Relaxed structures from a DFT study of PCl3 adsorbed on fluorinated α-Al2O3(0001), with 15.3 bridging F per nm²

They can include metastable forms and reference structures, such as a clean host or a free molecule. Learned potentials proposed many of the starting structures, and made any amorphous part.

A slab (Al42Cl3F42O42P), relaxed in r2SCAN+rVV10 with the first 28 atoms held:
130
Lattice="12.5758 0 0 -6.2879 10.891 0 0 0 27" pbc="T T F"
F 10.91 0.639 5
F 1.387 1.123 5.001
F 3.873 1.349 5.001
F 6.419 2.195 5.001
F 9.472 2.679 5
F -0.618 2.905 5
F 1.928 3.751 5
F 4.981 4.235 5
F 7.466 4.461 5
F -2.563 5.307 5
F 0.489 5.791 5
F 2.975 6.017 5
F 5.521 6.863 5
F -4.002 7.347 5
F -1.516 7.573 5
F 1.03 8.419 5.001
F 4.082 8.903 5
F 6.568 9.129 5
F -3.462 9.975 5
F -0.409 10.459 5
F 2.077 10.684 5
Al 5.391 1.038 5.824
Al 0.899 2.593 5.824
Al 8.984 4.149 5.824
Al 4.492 5.705 5.824
Al 0.001 7.261 5.824
Al -4.49 8.817 5.824
Al 3.594 10.373 5.824
Al 2.696 0.519 6.153
Al 10.78 2.075 6.152
Al 6.289 3.631 6.152
Al 1.797 5.186 6.152
Al -2.694 6.742 6.152
Al 5.39 8.298 6.152
Al 0.899 9.854 6.153
O 4.28 0.076 7.065
O 6.779 0.556 7.066
O 9.605 0.924 7.066
O -0.212 1.632 7.065
O 2.287 2.112 7.065
O 5.114 2.48 7.065
O 7.873 3.188 7.066
O 10.371 3.668 7.065
O 0.622 4.036 7.065
O 3.382 4.744 7.065
O 5.88 5.224 7.066
O 8.707 5.592 7.065
O -1.11 6.3 7.066
O 1.389 6.779 7.066
O 4.215 7.148 7.066
O 6.975 7.855 7.065
O -3.103 8.335 7.065
O -0.276 8.703 7.066
O 2.483 9.412 7.066
O 4.982 9.891 7.065
O -4.768 10.259 7.065
Al 0.001 0 7.881
Al 8.085 1.556 7.881
Al 3.594 3.112 7.881
Al -0.897 4.668 7.881
Al 7.187 6.224 7.88
Al 2.696 7.78 7.881
Al -1.796 9.335 7.881
Al 5.391 1.037 8.424
Al 0.899 2.594 8.424
Al 8.983 4.149 8.424
Al 4.492 5.705 8.425
Al 0.001 7.261 8.425
Al -4.491 8.817 8.424
Al 3.594 10.372 8.425
O 8.361 0.113 9.242
O 11.188 0.482 9.241
O 1.112 0.961 9.238
O 3.871 1.669 9.239
O 6.697 2.039 9.241
O 9.197 2.517 9.241
O -0.622 3.224 9.24
O 2.206 3.595 9.24
O 4.706 4.073 9.241
O 7.463 4.78 9.241
O -2.286 5.15 9.241
O 0.215 5.629 9.241
O 2.972 6.336 9.242
O 5.799 6.706 9.242
O 8.299 7.184 9.24
O -1.519 7.891 9.241
O 1.307 8.262 9.242
O 3.807 8.741 9.242
O 6.564 9.447 9.24
O -3.183 9.817 9.239
O -0.683 10.296 9.24
Al 2.696 0.519 10.158
Al 10.779 2.075 10.16
Al 6.289 3.631 10.16
Al 1.798 5.186 10.162
Al -2.694 6.742 10.16
Al 5.391 8.299 10.163
Al 0.898 9.854 10.163
Al 0.002 0 10.476
Al 8.085 1.556 10.476
Al 3.593 3.111 10.477
Al -0.897 4.668 10.476
Al 7.187 6.224 10.476
Al 2.696 7.779 10.476
Al -1.796 9.336 10.476
F 7.054 0.402 11.311
F 9.6 1.242 11.31
F -0.484 1.471 11.308
F 2.557 1.957 11.302
F 5.11 2.796 11.309
F 7.6 3.026 11.31
F -1.928 3.513 11.31
F 0.617 4.352 11.311
F 3.11 4.581 11.311
F 6.157 5.069 11.31
F 8.702 5.909 11.31
F -1.382 6.137 11.31
F 1.666 6.625 11.31
F 4.211 7.465 11.311
F 6.704 7.694 11.311
F -2.827 8.18 11.308
F -0.282 9.02 11.311
F 2.211 9.249 11.311
F 5.259 9.737 11.311
F -4.769 10.571 11.301
F -2.277 10.81 11.302
Cl 1.032 1.334 14.244
Cl -3.525 9.569 14.243
Cl 4.198 1.506 14.264
P 2.659 0.501 15.189

A slab (Al42Cl3F42O42P), relaxed in r2SCAN+rVV10 with the first 28 atoms held:
130
Lattice="12.5758 0 0 -6.2879 10.891 0 0 0 27" pbc="T T F"
F 10.91 0.639 5
F 1.387 1.123 5.001
F 3.873 1.349 5.001
F 6.419 2.195 5.001
F 9.472 2.679 5
F -0.618 2.905 5
F 1.928 3.751 5
F 4.981 4.235 5
F 7.466 4.461 5
F -2.563 5.307 5
F 0.489 5.791 5
F 2.975 6.017 5
F 5.521 6.863 5
F -4.002 7.347 5
F -1.516 7.573 5
F 1.03 8.419 5.001
F 4.082 8.903 5
F 6.568 9.129 5
F -3.462 9.975 5
F -0.409 10.459 5
F 2.077 10.684 5
Al 5.391 1.038 5.824
Al 0.899 2.593 5.824
Al 8.984 4.149 5.824
Al 4.492 5.705 5.824
Al 0.001 7.261 5.824
Al -4.49 8.817 5.824
Al 3.594 10.373 5.824
Al 2.696 0.519 6.153
Al 10.78 2.075 6.153
Al 6.289 3.631 6.153
Al 1.797 5.186 6.152
Al -2.694 6.742 6.152
Al 5.391 8.298 6.152
Al 0.899 9.854 6.153
O 4.28 0.076 7.066
O 6.779 0.556 7.066
O 9.605 0.924 7.066
O -0.212 1.632 7.066
O 2.287 2.112 7.066
O 5.114 2.48 7.066
O 7.873 3.188 7.066
O 10.372 3.668 7.066
O 0.622 4.036 7.066
O 3.382 4.744 7.066
O 5.88 5.224 7.066
O 8.706 5.592 7.066
O -1.11 6.3 7.066
O 1.389 6.779 7.066
O 4.215 7.148 7.066
O 6.975 7.856 7.066
O -3.103 8.336 7.066
O -0.276 8.704 7.066
O 2.483 9.411 7.066
O 4.982 9.891 7.066
O -4.768 10.259 7.066
Al 0 0 7.882
Al 8.086 1.556 7.88
Al 3.594 3.112 7.881
Al -0.897 4.668 7.883
Al 7.187 6.224 7.881
Al 2.696 7.779 7.881
Al -1.795 9.335 7.881
Al 5.391 1.037 8.425
Al 0.899 2.594 8.426
Al 8.984 4.149 8.426
Al 4.493 5.705 8.426
Al 0.001 7.26 8.426
Al -4.491 8.817 8.425
Al 3.594 10.372 8.425
O 8.361 0.112 9.241
O 11.189 0.482 9.241
O 1.113 0.961 9.242
O 3.871 1.668 9.242
O 6.697 2.039 9.242
O 9.196 2.516 9.24
O -0.621 3.225 9.241
O 2.207 3.594 9.241
O 4.707 4.073 9.242
O 7.464 4.78 9.242
O -2.286 5.151 9.242
O 0.214 5.629 9.242
O 2.972 6.336 9.242
O 5.799 6.706 9.243
O 8.299 7.185 9.242
O -1.52 7.893 9.241
O 1.307 8.261 9.242
O 3.808 8.74 9.243
O 6.565 9.448 9.243
O -3.184 9.818 9.242
O -0.684 10.296 9.242
Al 2.696 0.519 10.161
Al 10.78 2.074 10.161
Al 6.29 3.631 10.163
Al 1.797 5.186 10.163
Al -2.694 6.743 10.161
Al 5.391 8.299 10.164
Al 0.899 9.854 10.162
Al 0.001 0.001 10.478
Al 8.085 1.556 10.475
Al 3.595 3.113 10.475
Al -0.898 4.667 10.479
Al 7.188 6.224 10.477
Al 2.696 7.779 10.477
Al -1.796 9.335 10.476
F 7.056 0.401 11.311
F 9.599 1.236 11.306
F -0.484 1.472 11.306
F 2.568 1.957 11.31
F 5.109 2.798 11.311
F 7.601 3.024 11.311
F -1.933 3.512 11.306
F 0.62 4.35 11.306
F 3.109 4.58 11.312
F 6.159 5.069 11.312
F 8.703 5.91 11.311
F -1.381 6.142 11.306
F 1.666 6.624 11.312
F 4.21 7.466 11.312
F 6.702 7.693 11.311
F -2.826 8.181 11.31
F -0.281 9.021 11.311
F 2.21 9.248 11.311
F 5.259 9.738 11.312
F -4.772 10.579 11.312
F -2.281 10.804 11.311
Cl 1.142 2.557 14.122
Cl -1.006 4.878 14.299
Cl 10.644 1.849 14.375
P -0.521 3.093 15.204

A slab (Al42Cl3F42O42P), relaxed in r2SCAN+rVV10 with the first 28 atoms held:
130
Lattice="12.5758 0 0 -6.2879 10.891 0 0 0 27" pbc="T T F"
F 10.91 0.639 5
F 1.387 1.123 5.001
F 3.873 1.349 5.001
F 6.419 2.195 5.001
F 9.472 2.679 5
F -0.618 2.905 5
F 1.928 3.751 5
F 4.981 4.235 5
F 7.466 4.461 5
F -2.563 5.307 5
F 0.489 5.791 5
F 2.975 6.017 5
F 5.521 6.863 5
F -4.002 7.347 5
F -1.516 7.573 5
F 1.03 8.419 5.001
F 4.082 8.903 5
F 6.568 9.129 5
F -3.462 9.975 5
F -0.409 10.459 5
F 2.077 10.684 5
Al 5.391 1.038 5.824
Al 0.899 2.593 5.824
Al 8.984 4.149 5.824
Al 4.492 5.705 5.824
Al 0.001 7.261 5.824
Al -4.49 8.817 5.824
Al 3.594 10.373 5.824
Al 2.696 0.519 6.153
Al 10.78 2.075 6.152
Al 6.289 3.631 6.152
Al 1.797 5.186 6.152
Al -2.694 6.742 6.152
Al 5.391 8.298 6.152
Al 0.899 9.854 6.152
O 4.28 0.076 7.066
O 6.779 0.557 7.065
O 9.605 0.924 7.065
O -0.211 1.632 7.066
O 2.287 2.112 7.066
O 5.113 2.48 7.066
O 7.873 3.188 7.065
O 10.371 3.668 7.065
O 0.622 4.036 7.065
O 3.382 4.744 7.065
O 5.88 5.224 7.066
O 8.706 5.592 7.065
O -1.11 6.3 7.065
O 1.389 6.78 7.065
O 4.215 7.147 7.065
O 6.975 7.855 7.066
O -3.102 8.336 7.066
O -0.276 8.704 7.066
O 2.483 9.411 7.065
O 4.982 9.891 7.066
O -4.768 10.259 7.066
Al 0 0 7.883
Al 8.086 1.556 7.881
Al 3.594 3.112 7.881
Al -0.897 4.668 7.881
Al 7.187 6.224 7.881
Al 2.696 7.78 7.881
Al -1.796 9.335 7.881
Al 5.391 1.037 8.425
Al 0.899 2.593 8.425
Al 8.984 4.149 8.425
Al 4.492 5.705 8.425
Al 0.001 7.261 8.425
Al -4.491 8.817 8.425
Al 3.594 10.372 8.425
O 8.361 0.112 9.24
O 11.189 0.482 9.241
O 1.112 0.962 9.243
O 3.871 1.669 9.242
O 6.697 2.039 9.242
O 9.197 2.517 9.24
O -0.621 3.225 9.241
O 2.206 3.594 9.241
O 4.706 4.074 9.243
O 7.464 4.78 9.242
O -2.286 5.151 9.241
O 0.214 5.629 9.241
O 2.972 6.336 9.241
O 5.799 6.706 9.242
O 8.299 7.185 9.242
O -1.519 7.892 9.242
O 1.307 8.261 9.242
O 3.807 8.74 9.24
O 6.565 9.448 9.242
O -3.184 9.818 9.241
O -0.684 10.296 9.242
Al 2.695 0.519 10.161
Al 10.78 2.075 10.162
Al 6.289 3.631 10.163
Al 1.797 5.187 10.16
Al -2.693 6.742 10.163
Al 5.39 8.297 10.16
Al 0.899 9.854 10.162
Al 0 0.001 10.481
Al 8.085 1.555 10.475
Al 3.594 3.112 10.476
Al -0.898 4.667 10.477
Al 7.188 6.224 10.477
Al 2.695 7.779 10.476
Al -1.796 9.336 10.476
F 7.057 0.401 11.31
F 9.6 1.238 11.305
F -0.485 1.472 11.309
F 2.564 1.957 11.309
F 5.109 2.798 11.312
F 7.601 3.023 11.311
F -1.93 3.514 11.308
F 0.619 4.355 11.307
F 3.107 4.579 11.313
F 6.159 5.069 11.312
F 8.702 5.91 11.311
F -1.383 6.136 11.311
F 1.667 6.625 11.31
F 4.21 7.464 11.309
F 6.701 7.692 11.312
F -2.825 8.181 11.311
F -0.281 9.022 11.311
F 2.21 9.248 11.31
F 5.254 9.734 11.306
F -4.77 10.574 11.308
F -2.281 10.805 11.31
Cl 0.762 2.815 14.142
Cl 6.29 10.635 14.294
Cl 10.314 1.947 14.459
P -0.406 1.528 15.236

A slab (Al42Cl3F42O42P), relaxed in r2SCAN+rVV10 with the first 28 atoms held:
130
Lattice="12.5758 0 0 -6.2879 10.891 0 0 0 27" pbc="T T F"
F 10.91 0.639 5
F 1.387 1.123 5.001
F 3.873 1.349 5.001
F 6.419 2.195 5.001
F 9.472 2.679 5
F -0.618 2.905 5
F 1.928 3.751 5
F 4.981 4.235 5
F 7.466 4.461 5
F -2.563 5.307 5
F 0.489 5.791 5
F 2.975 6.017 5
F 5.521 6.863 5
F -4.002 7.347 5
F -1.516 7.573 5
F 1.03 8.419 5.001
F 4.082 8.903 5
F 6.568 9.129 5
F -3.462 9.975 5
F -0.409 10.459 5
F 2.077 10.684 5
Al 5.391 1.038 5.824
Al 0.899 2.593 5.824
Al 8.984 4.149 5.824
Al 4.492 5.705 5.824
Al 0.001 7.261 5.824
Al -4.49 8.817 5.824
Al 3.594 10.373 5.824
Al 2.696 0.519 6.153
Al 10.78 2.075 6.152
Al 6.289 3.631 6.153
Al 1.797 5.186 6.152
Al -2.694 6.742 6.152
Al 5.391 8.298 6.152
Al 0.899 9.854 6.152
O 4.28 0.076 7.066
O 6.779 0.556 7.065
O 9.605 0.924 7.066
O -0.212 1.632 7.066
O 2.287 2.112 7.066
O 5.114 2.48 7.066
O 7.873 3.188 7.066
O 10.371 3.668 7.066
O 0.622 4.036 7.066
O 3.382 4.744 7.066
O 5.88 5.224 7.066
O 8.707 5.592 7.066
O -1.11 6.3 7.066
O 1.389 6.78 7.066
O 4.215 7.147 7.066
O 6.975 7.856 7.066
O -3.103 8.335 7.066
O -0.276 8.703 7.066
O 2.483 9.412 7.066
O 4.982 9.891 7.065
O -4.768 10.259 7.066
Al 0.001 0 7.88
Al 8.085 1.556 7.88
Al 3.594 3.112 7.883
Al -0.897 4.668 7.88
Al 7.187 6.224 7.88
Al 2.696 7.779 7.88
Al -1.796 9.335 7.88
Al 5.39 1.038 8.426
Al 0.9 2.593 8.426
Al 8.984 4.149 8.425
Al 4.492 5.705 8.425
Al 0.001 7.261 8.425
Al -4.491 8.817 8.425
Al 3.594 10.372 8.425
O 8.362 0.113 9.242
O 11.188 0.482 9.241
O 1.112 0.961 9.241
O 3.87 1.669 9.241
O 6.699 2.038 9.24
O 9.198 2.518 9.242
O -0.621 3.225 9.241
O 2.206 3.594 9.243
O 4.706 4.073 9.242
O 7.464 4.781 9.241
O -2.286 5.15 9.242
O 0.214 5.629 9.241
O 2.972 6.337 9.241
O 5.799 6.706 9.242
O 8.299 7.185 9.242
O -1.519 7.892 9.242
O 1.308 8.262 9.242
O 3.807 8.74 9.242
O 6.564 9.447 9.241
O -3.183 9.817 9.241
O -0.683 10.296 9.241
Al 2.696 0.518 10.162
Al 10.78 2.075 10.161
Al 6.289 3.63 10.16
Al 1.798 5.187 10.162
Al -2.694 6.743 10.163
Al 5.39 8.298 10.163
Al 0.899 9.854 10.163
Al 0.001 -0.001 10.476
Al 8.085 1.556 10.476
Al 3.594 3.111 10.48
Al -0.897 4.668 10.475
Al 7.187 6.223 10.476
Al 2.695 7.779 10.476
Al -1.795 9.336 10.475
F 7.057 0.402 11.311
F 9.6 1.244 11.311
F -0.487 1.468 11.307
F 2.563 1.955 11.309
F 5.114 2.795 11.305
F 7.601 3.025 11.309
F -1.923 3.512 11.313
F 0.617 4.356 11.309
F 3.11 4.583 11.309
F 6.158 5.068 11.311
F 8.701 5.911 11.312
F -1.384 6.136 11.311
F 1.666 6.625 11.31
F 4.21 7.466 11.311
F 6.701 7.691 11.311
F -2.824 8.182 11.312
F -0.281 9.022 11.311
F 2.21 9.248 11.311
F 5.26 9.736 11.311
F -4.772 10.574 11.307
F -2.278 10.805 11.307
Cl 0.732 2.552 14.127
Cl 3.843 3.111 14.296
Cl 2.755 0.139 14.414
P 2.38 1.993 15.218
